Relaxed structures: R-3m PtCoO2(0001) on Pm-3m AuZn(110)

16 cells of PtCoO2(0001) on 8 of AuZn(110), with [41-50] along [1-12]; the film is strained by +3.6% and −1.9% in the plane and −0.1% along its normal. The learned potential PET-MAD placed the film on the substrate, for up to three pairs of terminations. DFT then relaxed up to 6 Å on each side of the interface, with the rest of the substrate held and the rest of the film rigid, and the same atoms of each slab alone.

The interface (48 Au, 32 Co, 64 O, 32 Pt and 48 Zn atoms), relaxed in r2SCAN+rVV10:
224
Lattice="6.2797 4.4404 0 -6.2797 13.3213 0 0 0 38.4" pbc="T T F"
Zn -1.573 4.438 7.601
Zn 1.567 4.438 7.601
Zn 4.707 4.438 7.601
Zn -1.572 8.879 7.601
Zn 1.567 8.879 7.601
Zn -4.712 13.319 7.601
Zn -1.573 13.319 7.601
Zn 1.567 13.319 7.601
Au -0.004 2.216 7.69
Au 3.136 2.217 7.69
Au -0.004 6.657 7.69
Au 3.136 6.657 7.69
Au -3.144 11.097 7.69
Au -0.004 11.097 7.69
Au 3.136 11.097 7.69
Au -0.004 15.538 7.69
Zn 1.567 2.22 9.873
Au 0 4.438 9.907
Au 3.14 4.438 9.907
Zn -1.573 6.661 9.873
Zn 1.567 6.661 9.873
Zn 4.707 6.661 9.873
Au -3.14 8.878 9.907
Au 0 8.878 9.907
Au 3.14 8.879 9.907
Zn -4.712 11.101 9.873
Zn -1.573 11.101 9.873
Zn 1.567 11.101 9.873
Au -3.14 13.319 9.907
Au 0 13.319 9.907
Zn -1.573 15.542 9.873
Au 0 17.759 9.907
Au 0 2.22 12.091
Au 3.14 2.22 12.091
Zn -1.57 4.44 12.091
Zn 1.57 4.44 12.091
Zn 4.71 4.44 12.091
Au -3.14 6.661 12.091
Au 0 6.661 12.091
Au 3.14 6.661 12.091
Zn -1.57 8.881 12.091
Zn 1.57 8.881 12.091
Au -3.14 11.101 12.091
Au 0 11.101 12.091
Zn -4.71 13.321 12.091
Zn -1.57 13.321 12.091
Zn 1.57 13.321 12.091
Au 0 15.541 12.091
Au -6.239 13.338 14.231
Zn 1.67 2.227 14.325
Zn -1.626 6.635 14.267
Au -3.151 8.837 14.346
Au 3.131 8.909 14.255
Zn -1.527 11.039 14.313
Zn -4.791 11.051 14.26
Au -3.151 13.258 14.296
Au -0.103 13.31 14.265
Zn -1.638 15.565 14.31
Au 0.11 4.452 14.369
Au 3.204 4.525 14.383
Zn 1.674 6.682 14.372
Zn 4.78 6.727 14.357
Au -0.014 8.845 14.365
Zn 1.484 11.099 14.365
Au -3.224 10.932 16.338
Au -0.097 6.728 16.364
Zn 5.142 4.439 16.516
Zn -1.58 4.479 16.5
Zn 1.713 8.7 16.495
Zn 1.346 13.105 16.465
Zn -4.655 13.263 16.489
Au -0.104 15.31 16.477
Au 0.207 2.428 16.559
Au 3.168 2.461 16.609
Au 3.014 11.053 16.607
Zn -1.854 13.267 16.576
Zn 1.635 4.704 16.695
Au 3.511 6.552 16.744
Au -0.094 10.855 16.687
Zn -1.753 8.774 16.766
Au 0.463 0.604 18.687
Au 3.836 4.335 18.689
Au -0.187 5.162 18.683
Au 0.244 8.353 18.655
Au 3.178 8.977 18.689
Au -3.812 9.352 18.682
Au -3.357 12.371 18.7
Au -0.352 13.085 18.655
Zn 1.529 3.144 19.016
Zn 5.015 7.015 19.04
Zn -2.199 7.204 19.034
Zn -1.445 10.401 19.012
Zn 1.329 10.977 19.009
Zn -2.496 14.845 19.025
Zn 0.275 15.715 19.044
Zn 2.151 6.372 19.056
Pt 0.438 2.164 21.025
Pt 3.253 3.076 21.023
Pt -1.455 4.237 21.022
Pt 1.216 4.98 21.018
Pt 3.952 5.783 21.011
Pt -0.605 7.021 21.002
Pt 2.106 7.889 21.027
Pt -2.637 8.917 21.036
Pt 0.094 9.743 21.011
Pt 2.869 10.575 21.009
Pt -4.486 10.878 21.016
Pt -1.826 11.787 21.026
Pt 0.917 12.552 21.021
Pt -3.803 13.629 21.031
Pt -0.982 14.495 21.006
Pt -0.254 17.257 21.037
O 0.512 2.275 23.135
O 3.263 3.095 23.13
O -1.44 4.215 23.12
O 1.315 5.043 23.13
O 4.047 5.888 23.129
O -0.646 6.992 23.125
O 2.093 7.827 23.13
O -2.589 8.939 23.136
O 0.14 9.788 23.132
O 2.887 10.613 23.133
O -4.571 10.888 23.13
O -1.811 11.724 23.136
O 0.937 12.55 23.129
O -3.797 13.673 23.129
O -1.037 14.499 23.132
O -0.273 17.251 23.137
Co 0.898 0.691 24.083
Co -1.069 2.631 24.08
Co 1.68 3.462 24.081
Co 4.428 4.295 24.08
Co -0.275 5.407 24.076
Co 2.468 6.24 24.08
Co -2.229 7.354 24.081
Co 0.511 8.187 24.078
Co 3.257 9.018 24.079
Co -4.189 9.298 24.079
Co -1.441 10.135 24.084
Co 1.304 10.967 24.083
Co -3.41 12.075 24.079
Co -0.658 12.908 24.082
Co -2.629 14.846 24.083
Co 0.12 15.678 24.084
O 2.058 1.876 25.043
O 0.094 3.819 25.042
O 2.841 4.651 25.041
O 5.586 5.484 25.042
O -1.862 5.763 25.04
O 0.88 6.596 25.041
O 3.625 7.429 25.041
O -1.073 8.543 25.043
O 1.671 9.375 25.042
O -3.034 10.489 25.041
O -0.285 11.321 25.044
O 2.464 12.152 25.043
O -4.999 12.426 25.042
O -2.249 13.26 25.042
O 0.503 14.093 25.042
O -1.471 16.031 25.044
Pt 2.066 1.884 27.043
Pt 0.103 3.827 27.043
Pt 2.851 4.659 27.043
Pt 5.598 5.492 27.043
Pt -1.859 5.769 27.043
Pt 0.888 6.602 27.043
Pt 3.636 7.435 27.043
Pt -1.074 8.545 27.043
Pt 1.673 9.377 27.043
Pt -3.037 10.487 27.043
Pt -0.289 11.32 27.043
Pt 2.458 12.153 27.043
Pt -4.999 12.43 27.043
Pt -2.252 13.263 27.043
Pt 0.496 14.095 27.043
Pt -1.467 16.038 27.043
O 2.066 1.889 29.015
O 0.104 3.832 29.015
O 2.851 4.664 29.015
O 5.598 5.497 29.015
O -1.859 5.774 29.015
O 0.889 6.607 29.015
O 3.636 7.44 29.015
O -1.074 8.55 29.015
O 1.674 9.382 29.015
O -3.036 10.492 29.015
O -0.289 11.325 29.015
O 2.459 12.158 29.015
O -4.999 12.435 29.015
O -2.251 13.268 29.015
O 0.496 14.1 29.015
O -1.466 16.043 29.015
Co 0.476 2.242 30.006
Co 3.224 3.075 30.006
Co -1.486 4.185 30.006
Co 1.261 5.018 30.006
Co 4.008 5.85 30.006
Co -0.701 6.96 30.006
Co 2.046 7.793 30.006
Co -2.664 8.903 30.006
Co 0.084 9.735 30.006
Co 2.831 10.568 30.006
Co -4.626 10.845 30.006
Co -1.879 11.678 30.006
Co 0.869 12.511 30.006
Co -3.841 13.621 30.006
Co -1.094 14.453 30.006
Co -0.309 17.229 30.006
O 0.858 0.662 30.869
O -1.105 2.604 30.869
O 1.643 3.437 30.869
O 4.39 4.27 30.869
O -0.32 5.38 30.869
O 2.428 6.212 30.869
O -2.282 7.322 30.869
O 0.465 8.155 30.869
O 3.213 8.988 30.869
O -4.245 9.265 30.869
O -1.497 10.098 30.869
O 1.25 10.93 30.869
O -3.46 12.04 30.869
O -0.712 12.873 30.869
O -2.675 14.816 30.869
O 0.073 15.648 30.869

The strained slab of R-3m PtCoO2(0001) alone (32 Co, 64 O and 32 Pt atoms), relaxed in r2SCAN+rVV10:
128
Lattice="6.2797 4.4404 0 -6.2797 13.3213 0 0 0 23.04" pbc="T T F"
Pt 0.493 2.258 6.648
Pt 3.24 3.091 6.648
Pt -1.469 4.201 6.648
Pt 1.278 5.034 6.648
Pt 4.026 5.866 6.648
Pt -0.684 6.976 6.648
Pt 2.063 7.809 6.648
Pt -2.647 8.919 6.648
Pt 0.101 9.751 6.648
Pt 2.848 10.584 6.648
Pt -4.609 10.862 6.648
Pt -1.862 11.694 6.648
Pt 0.886 12.527 6.648
Pt -3.824 13.637 6.648
Pt -1.077 14.469 6.648
Pt -0.292 17.245 6.648
O 0.523 2.273 8.673
O 3.27 3.105 8.673
O -1.44 4.216 8.673
O 1.307 5.048 8.673
O 4.055 5.881 8.673
O -0.654 6.991 8.673
O 2.093 7.823 8.673
O -2.618 8.934 8.673
O 0.13 9.766 8.673
O 2.877 10.599 8.673
O -4.579 10.876 8.673
O -1.832 11.709 8.673
O 0.915 12.541 8.673
O -3.795 13.652 8.673
O -1.048 14.484 8.673
O -0.262 17.26 8.673
Co 0.898 0.685 9.63
Co -1.065 2.628 9.63
Co 1.683 3.461 9.629
Co 4.43 4.293 9.63
Co -0.28 5.403 9.63
Co 2.467 6.236 9.63
Co -2.242 7.346 9.629
Co 0.505 8.179 9.63
Co 3.253 9.011 9.63
Co -4.205 9.289 9.63
Co -1.457 10.121 9.63
Co 1.29 10.954 9.63
Co -3.42 12.064 9.63
Co -0.672 12.897 9.629
Co -2.635 14.839 9.63
Co 0.113 15.672 9.629
O 2.057 1.875 10.593
O 0.095 3.816 10.593
O 2.842 4.649 10.593
O 5.59 5.482 10.593
O -1.868 5.76 10.593
O 0.88 6.592 10.593
O 3.627 7.425 10.593
O -1.083 8.535 10.593
O 1.665 9.367 10.593
O -3.045 10.478 10.593
O -0.298 11.31 10.593
O 2.45 12.142 10.593
O -5.007 12.42 10.593
O -2.26 13.252 10.593
O 0.487 14.086 10.593
O -1.475 16.028 10.593
Pt 2.059 1.879 12.597
Pt 0.097 3.821 12.597
Pt 2.844 4.654 12.597
Pt 5.592 5.487 12.597
Pt -1.866 5.764 12.597
Pt 0.882 6.597 12.597
Pt 3.629 7.429 12.597
Pt -1.08 8.539 12.597
Pt 1.667 9.372 12.597
Pt -3.043 10.482 12.597
Pt -0.296 11.315 12.597
Pt 2.452 12.147 12.597
Pt -5.005 12.425 12.597
Pt -2.258 13.257 12.597
Pt 0.489 14.09 12.597
Pt -1.473 16.033 12.597
O 2.06 1.884 14.569
O 0.097 3.826 14.569
O 2.845 4.659 14.569
O 5.592 5.492 14.569
O -1.865 5.769 14.569
O 0.882 6.602 14.569
O 3.63 7.434 14.569
O -1.08 8.544 14.569
O 1.667 9.377 14.569
O -3.043 10.487 14.569
O -0.295 11.32 14.569
O 2.452 12.152 14.569
O -5.005 12.43 14.569
O -2.257 13.262 14.569
O 0.49 14.095 14.569
O -1.472 16.038 14.569
Co 0.47 2.237 15.56
Co 3.217 3.069 15.56
Co -1.493 4.179 15.56
Co 1.255 5.012 15.56
Co 4.002 5.845 15.56
Co -0.708 6.955 15.56
Co 2.04 7.787 15.56
Co -2.67 8.897 15.56
Co 0.077 9.73 15.56
Co 2.825 10.563 15.56
Co -4.632 10.84 15.56
Co -1.885 11.673 15.56
Co 0.862 12.505 15.56
Co -3.847 13.615 15.56
Co -1.1 14.448 15.56
Co -0.315 17.223 15.56
O 0.851 0.656 16.423
O -1.111 2.599 16.423
O 1.636 3.432 16.423
O 4.384 4.264 16.423
O -0.326 5.374 16.423
O 2.421 6.207 16.423
O -2.288 7.317 16.423
O 0.459 8.15 16.423
O 3.206 8.982 16.423
O -4.251 9.26 16.423
O -1.504 10.092 16.423
O 1.244 10.925 16.423
O -3.466 12.035 16.423
O -0.719 12.867 16.423
O -2.681 14.81 16.423
O 0.066 15.643 16.423
